Relaxed structures from a DFT study of dmap adsorbed on Al-terminated θ-CuAl2(001)

They can include metastable forms and reference structures, such as a clean host or a free molecule. Learned potentials proposed many of the starting structures, and made any amorphous part.

A slab (Al64C5Cu24H12NO), relaxed in rev-vdW-DF2 with the first 48 atoms held:
107
Lattice="12.0884 0 0 0 12.0884 0 0 0 25" pbc="T T F"
Al 3.979 0.957 6
Al 10.023 0.957 6
Al 0.957 2.065 6
Al 7.001 2.065 6
Al 5.088 3.979 6
Al 11.132 3.979 6
Al 2.065 5.088 6
Al 8.11 5.088 6
Al 3.979 7.001 6
Al 10.023 7.001 6
Al 0.957 8.11 6
Al 7.001 8.11 6
Al 5.088 10.023 6
Al 11.132 10.023 6
Al 2.065 11.132 6
Al 8.11 11.132 6
Cu 0 0 7.218
Cu 6.044 0 7.218
Cu 3.022 3.022 7.218
Cu 9.066 3.022 7.218
Cu 0 6.044 7.218
Cu 6.044 6.044 7.218
Cu 3.022 9.066 7.218
Cu 9.066 9.066 7.218
Al 2.065 0.957 8.435
Al 8.11 0.957 8.435
Al 5.088 2.065 8.435
Al 11.132 2.065 8.435
Al 0.957 3.979 8.435
Al 7.001 3.979 8.435
Al 3.979 5.088 8.435
Al 10.023 5.088 8.435
Al 2.065 7.001 8.435
Al 8.11 7.001 8.435
Al 5.088 8.11 8.435
Al 11.132 8.11 8.435
Al 0.957 10.023 8.435
Al 7.001 10.023 8.435
Al 3.979 11.132 8.435
Al 10.023 11.132 8.435
Cu 0 0 9.653
Cu 6.044 0 9.653
Cu 3.022 3.022 9.653
Cu 9.066 3.022 9.653
Cu 0 6.044 9.653
Cu 6.044 6.044 9.653
Cu 3.022 9.066 9.653
Cu 9.066 9.066 9.653
Al 10.004 0.945 10.809
Al 3.984 0.963 10.827
Al 0.941 2.072 10.815
Al 6.985 2.077 10.81
Al 5.097 3.965 10.81
Al 11.155 3.972 10.81
Al 2.066 5.088 10.823
Al 8.144 5.117 10.786
Al 3.966 6.985 10.812
Al 10.065 7.04 10.848
Al 0.932 8.104 10.804
Al 6.982 8.145 10.799
Al 5.086 10.018 10.823
Al 11.125 9.998 10.809
Al 8.106 11.134 10.825
Al 2.111 11.178 10.764
Cu 6.027 0.004 12.12
Cu 3.02 3.008 12.116
Cu 9.059 3.007 12.101
Cu 6.027 6.038 12.1
Cu 3.006 9.05 12.132
Cu 12.072 12.072 12.123
Cu 12.072 6.087 12.188
Cu 9.1 9.055 12.186
Al 0.863 9.928 12.876
Al 9.957 5.066 13.041
Al 2.183 6.875 13.045
Al 8.092 6.931 13.005
Al 9.901 11.247 13.047
Al 2.084 0.92 13.098
Al 5.12 2.104 13.109
Al 11.148 2.09 13.107
Al 0.933 3.935 13.101
Al 6.982 3.961 13.086
Al 5.121 8.133 13.102
Al 6.959 10.012 13.114
Al 3.937 11.155 13.11
Al 8.055 0.996 13.15
Al 4.02 5.029 13.153
Al 10.765 7.765 13.574
O 12.045 9.056 14.242
H 1.672 10.77 15.557
C 0.272 9.111 15.652
H 10.844 5.389 15.763
H 0.242 6.358 15.812
H 8.701 6.389 15.825
N 10.514 7.479 15.754
H 1.074 8.373 15.848
H 8.511 8.166 15.876
H 12.066 11.251 15.853
C 0.742 10.49 16.076
C 11.3 6.296 16.186
C 9.119 7.321 16.228
H 10.335 9.521 16.2
C 11.074 8.716 16.351
H 0.948 10.497 17.158
H 11.304 6.226 17.288
H 9.099 7.286 17.332
H 11.231 8.581 17.437

A slab (Al64C5Cu24H12NO), relaxed in rev-vdW-DF2 with the first 48 atoms held:
107
Lattice="12.0884 0 0 0 12.0884 0 0 0 25" pbc="T T F"
Al 3.979 0.957 6
Al 10.023 0.957 6
Al 0.957 2.065 6
Al 7.001 2.065 6
Al 5.088 3.979 6
Al 11.132 3.979 6
Al 2.065 5.088 6
Al 8.11 5.088 6
Al 3.979 7.001 6
Al 10.023 7.001 6
Al 0.957 8.11 6
Al 7.001 8.11 6
Al 5.088 10.023 6
Al 11.132 10.023 6
Al 2.065 11.132 6
Al 8.11 11.132 6
Cu 0 0 7.218
Cu 6.044 0 7.218
Cu 3.022 3.022 7.218
Cu 9.066 3.022 7.218
Cu 0 6.044 7.218
Cu 6.044 6.044 7.218
Cu 3.022 9.066 7.218
Cu 9.066 9.066 7.218
Al 2.065 0.957 8.435
Al 8.11 0.957 8.435
Al 5.088 2.065 8.435
Al 11.132 2.065 8.435
Al 0.957 3.979 8.435
Al 7.001 3.979 8.435
Al 3.979 5.088 8.435
Al 10.023 5.088 8.435
Al 2.065 7.001 8.435
Al 8.11 7.001 8.435
Al 5.088 8.11 8.435
Al 11.132 8.11 8.435
Al 0.957 10.023 8.435
Al 7.001 10.023 8.435
Al 3.979 11.132 8.435
Al 10.023 11.132 8.435
Cu 0 0 9.653
Cu 6.044 0 9.653
Cu 3.022 3.022 9.653
Cu 9.066 3.022 9.653
Cu 0 6.044 9.653
Cu 6.044 6.044 9.653
Cu 3.022 9.066 9.653
Cu 9.066 9.066 9.653
Al 10.013 0.937 10.808
Al 0.954 2.088 10.814
Al 6.976 2.058 10.806
Al 5.083 3.953 10.801
Al 11.136 3.963 10.822
Al 2.064 5.088 10.824
Al 8.158 5.135 10.758
Al 3.957 6.99 10.807
Al 10.031 7.005 10.83
Al 0.942 8.117 10.812
Al 6.993 8.113 10.818
Al 5.119 10.007 10.802
Al 11.143 10.008 10.809
Al 8.114 11.123 10.822
Al 2.094 11.171 10.788
Al 4.019 0.999 10.851
Cu 9.041 2.998 12.134
Cu 6.023 6.041 12.117
Cu 12.07 6.036 12.123
Cu 9.07 9.043 12.118
Cu 3.013 9.051 12.102
Cu 12.079 12.083 12.101
Cu 6.033 0.029 12.187
Cu 3.077 3.01 12.188
Al 6.896 3.905 12.864
Al 8.242 0.803 13.027
Al 3.862 5.209 13.042
Al 3.894 11.127 12.999
Al 2.034 0.917 13.073
Al 11.166 2.087 13.101
Al 0.927 3.956 13.11
Al 9.972 5.099 13.111
Al 8.123 6.958 13.108
Al 5.105 8.142 13.104
Al 11.172 8.142 13.109
Al 0.938 10.008 13.087
Al 6.99 9.976 13.114
Al 2.007 7.038 13.153
Al 10.084 11.055 13.162
Al 4.759 1.71 13.569
O 6.01 3.032 14.243
H 7.698 2.657 15.387
C 6.627 2.894 15.546
N 4.6 1.423 15.72
H 3.858 3.421 15.792
H 7.071 4.997 15.771
H 4.855 11.408 15.823
H 6.565 0.771 15.935
H 2.628 2.149 15.927
H 3.16 11.969 15.871
C 4.179 0.092 16.217
C 5.985 1.668 16.206
C 3.643 2.439 16.23
C 6.545 4.201 16.322
H 5.511 4.53 16.49
H 4.209 0.077 17.321
H 5.988 1.764 17.307
H 3.699 2.498 17.331
H 7.042 4.083 17.297

A slab (Al64C5Cu24H12NO), relaxed in rev-vdW-DF2 with the first 48 atoms held:
107
Lattice="12.0884 0 0 0 12.0884 0 0 0 25" pbc="T T F"
Al 3.979 0.957 6
Al 10.023 0.957 6
Al 0.957 2.065 6
Al 7.001 2.065 6
Al 5.088 3.979 6
Al 11.132 3.979 6
Al 2.065 5.088 6
Al 8.11 5.088 6
Al 3.979 7.001 6
Al 10.023 7.001 6
Al 0.957 8.11 6
Al 7.001 8.11 6
Al 5.088 10.023 6
Al 11.132 10.023 6
Al 2.065 11.132 6
Al 8.11 11.132 6
Cu 0 0 7.218
Cu 6.044 0 7.218
Cu 3.022 3.022 7.218
Cu 9.066 3.022 7.218
Cu 0 6.044 7.218
Cu 6.044 6.044 7.218
Cu 3.022 9.066 7.218
Cu 9.066 9.066 7.218
Al 2.065 0.957 8.435
Al 8.11 0.957 8.435
Al 5.088 2.065 8.435
Al 11.132 2.065 8.435
Al 0.957 3.979 8.435
Al 7.001 3.979 8.435
Al 3.979 5.088 8.435
Al 10.023 5.088 8.435
Al 2.065 7.001 8.435
Al 8.11 7.001 8.435
Al 5.088 8.11 8.435
Al 11.132 8.11 8.435
Al 0.957 10.023 8.435
Al 7.001 10.023 8.435
Al 3.979 11.132 8.435
Al 10.023 11.132 8.435
Cu 0 0 9.653
Cu 6.044 0 9.653
Cu 3.022 3.022 9.653
Cu 9.066 3.022 9.653
Cu 0 6.044 9.653
Cu 6.044 6.044 9.653
Cu 3.022 9.066 9.653
Cu 9.066 9.066 9.653
Al 9.982 6.959 10.738
Al 2.11 11.176 10.742
Al 3.982 0.966 10.828
Al 10 0.966 10.808
Al 0.939 2.079 10.814
Al 6.985 2.085 10.806
Al 5.09 3.977 10.828
Al 11.149 3.979 10.831
Al 2.078 5.102 10.803
Al 8.098 5.086 10.829
Al 3.96 6.987 10.812
Al 6.986 8.13 10.813
Al 5.088 10.013 10.828
Al 11.154 9.993 10.839
Al 8.103 11.157 10.803
Al 0.971 8.092 10.886
Cu 6.023 0.005 12.116
Cu 12.052 0.008 12.118
Cu 3.029 3.006 12.115
Cu 9.07 3.048 12.121
Cu 6.044 6.041 12.125
Cu 9.055 9.099 12.117
Cu 0.047 6.057 12.162
Cu 3.011 9.034 12.162
Al 3.883 5.155 13.036
Al 11.015 8.025 13.035
Al 0.985 10.089 12.988
Al 9.869 11.282 13.012
Al 2.064 0.925 13.102
Al 5.119 2.096 13.112
Al 11.152 2.112 13.112
Al 0.954 3.933 13.088
Al 6.971 3.95 13.113
Al 9.997 5.143 13.098
Al 8.13 7.003 13.104
Al 5.153 8.151 13.069
Al 6.974 10.033 13.12
Al 3.934 11.162 13.105
Al 8.034 1.037 13.161
Al 2.077 7.02 13.341
O 12.04 9.081 14.222
H 0.029 6.279 15.645
N 1.899 7.306 15.591
C 0.034 9.041 15.665
H 2.154 9.387 15.683
H 1.466 5.257 15.84
H 3.653 6.136 15.809
H 3.928 7.9 15.78
H 10.748 10.691 15.93
H 0.375 11.173 15.917
H 11.388 8.289 16.004
C 1.024 6.227 16.107
C 3.26 7.105 16.145
C 1.441 8.637 16.07
C 11.757 10.396 16.253
H 0.934 6.296 17.207
H 3.227 7.133 17.249
H 1.504 8.654 17.177
H 11.773 10.357 17.352
